Relaxed crystal structures

RbEuCu2Se4 (P4mm), relaxed in r2SCAN:
{"group": "P4mm", "cell": {"a": 4.062, "c": 11.226}, "sites": [["Rb", "1a", 0, 0, 0], ["Eu", "1b", 0.5, 0.5, 0.464], ["Cu", "2c", 0.5, 0, 0.7108], ["Se", "1a", 0, 0, 0.5685], ["Se", "1b", 0.5, 0.5, 0.8305], ["Se", "2c", 0.5, 0, 0.2587]]}

RbNa5Se3 (P-3m1), relaxed in r2SCAN:
{"group": "P-3m1", "cell": {"a": 4.904, "c": 24.793}, "sites": [["Rb", "2d", "1/3", "2/3", 0.4532], ["Se", "2d", "1/3", "2/3", 0.0779], ["Se", "2c", 0, 0, 0.2336], ["Se", "2d", "2/3", "1/3", 0.3906], ["Na", "2d", "2/3", "1/3", 0.0399], ["Na", "2c", 0, 0, 0.1159], ["Na", "2d", "1/3", "2/3", 0.1957], ["Na", "2d", "2/3", "1/3", 0.2724], ["Na", "2c", 0, 0, 0.3508]]}

RbLi5Se3 (P-3m1), relaxed in r2SCAN:
{"group": "P-3m1", "cell": {"a": 4.365, "c": 24.145}, "sites": [["Rb", "2d", "1/3", "2/3", 0.4307], ["Se", "2d", "1/3", "2/3", 0.0707], ["Se", "2c", 0, 0, 0.212], ["Se", "2d", "2/3", "1/3", 0.3536], ["Li", "2d", "2/3", "1/3", 0.0361], ["Li", "2c", 0, 0, 0.1053], ["Li", "2d", "1/3", "2/3", 0.1775], ["Li", "2d", "2/3", "1/3", 0.2466], ["Li", "2c", 0, 0, 0.3187]]}

Rb2Ca9Se9 (I4/mmm), relaxed in r2SCAN:
{"group": "I4/mmm", "cell": {"a": 4.197, "c": 70.525}, "sites": [["Rb", "4e", 0, 0, 0.2197], ["Se", "2a", 0, 0, 0], ["Ca", "2b", 0, 0, 0.5], ["Ca", "4e", 0, 0, 0.042], ["Se", "4e", 0, 0, 0.4579], ["Se", "4e", 0, 0, 0.0842], ["Ca", "4e", 0, 0, 0.4161], ["Ca", "4e", 0, 0, 0.1263], ["Se", "4e", 0, 0, 0.3739], ["Se", "4e", 0, 0, 0.1692], ["Ca", "4e", 0, 0, 0.3328]]}

Rb2Ca9Se9 (P4/nmm), relaxed in r2SCAN:
{"group": "P4/nmm", "origin": 2, "cell": {"a": 4.204, "c": 70.511}, "sites": [["Rb", "2c", 0.25, 0.25, 0.409], ["Rb", "2c", 0.25, 0.25, 0.5304], ["Se", "2c", 0.25, 0.25, 0.021], ["Ca", "2c", 0.25, 0.25, 0.0631], ["Se", "2c", 0.25, 0.25, 0.1052], ["Ca", "2c", 0.25, 0.25, 0.1472], ["Se", "2c", 0.25, 0.25, 0.1893], ["Ca", "2c", 0.25, 0.25, 0.2312], ["Se", "2c", 0.25, 0.25, 0.2735], ["Ca", "2c", 0.25, 0.25, 0.3155], ["Se", "2c", 0.25, 0.25, 0.3584], ["Ca", "2c", 0.25, 0.25, 0.979], ["Se", "2c", 0.25, 0.25, 0.9369], ["Ca", "2c", 0.25, 0.25, 0.8949], ["Se", "2c", 0.25, 0.25, 0.8528], ["Ca", "2c", 0.25, 0.25, 0.8108], ["Se", "2c", 0.25, 0.25, 0.7687], ["Ca", "2c", 0.25, 0.25, 0.7268], ["Se", "2c", 0.25, 0.25, 0.6847], ["Ca", "2c", 0.25, 0.25, 0.6436]]}

Rb2Ca9Se9 (P4/nmm), relaxed in r2SCAN:
{"group": "P4/nmm", "origin": 2, "cell": {"a": 5.905, "c": 39.053}, "sites": [["Rb", "2c", 0.25, 0.25, 0.3976], ["Rb", "2c", 0.25, 0.25, 0.5343], ["Se", "2c", 0.25, 0.25, 0], ["Ca", "2a", 0.75, 0.25, 0], ["Ca", "2c", 0.25, 0.25, 0.076], ["Ca", "2c", 0.25, 0.25, 0.924], ["Se", "4f", 0.75, 0.25, 0.0761], ["Se", "2c", 0.25, 0.25, 0.1525], ["Se", "2c", 0.25, 0.25, 0.8476], ["Ca", "4f", 0.75, 0.25, 0.1518], ["Ca", "2c", 0.25, 0.25, 0.2283], ["Ca", "2c", 0.25, 0.25, 0.7715], ["Se", "4f", 0.75, 0.25, 0.2281], ["Se", "2c", 0.25, 0.25, 0.3068], ["Se", "2c", 0.25, 0.25, 0.6944], ["Ca", "4f", 0.75, 0.25, 0.3019]]}
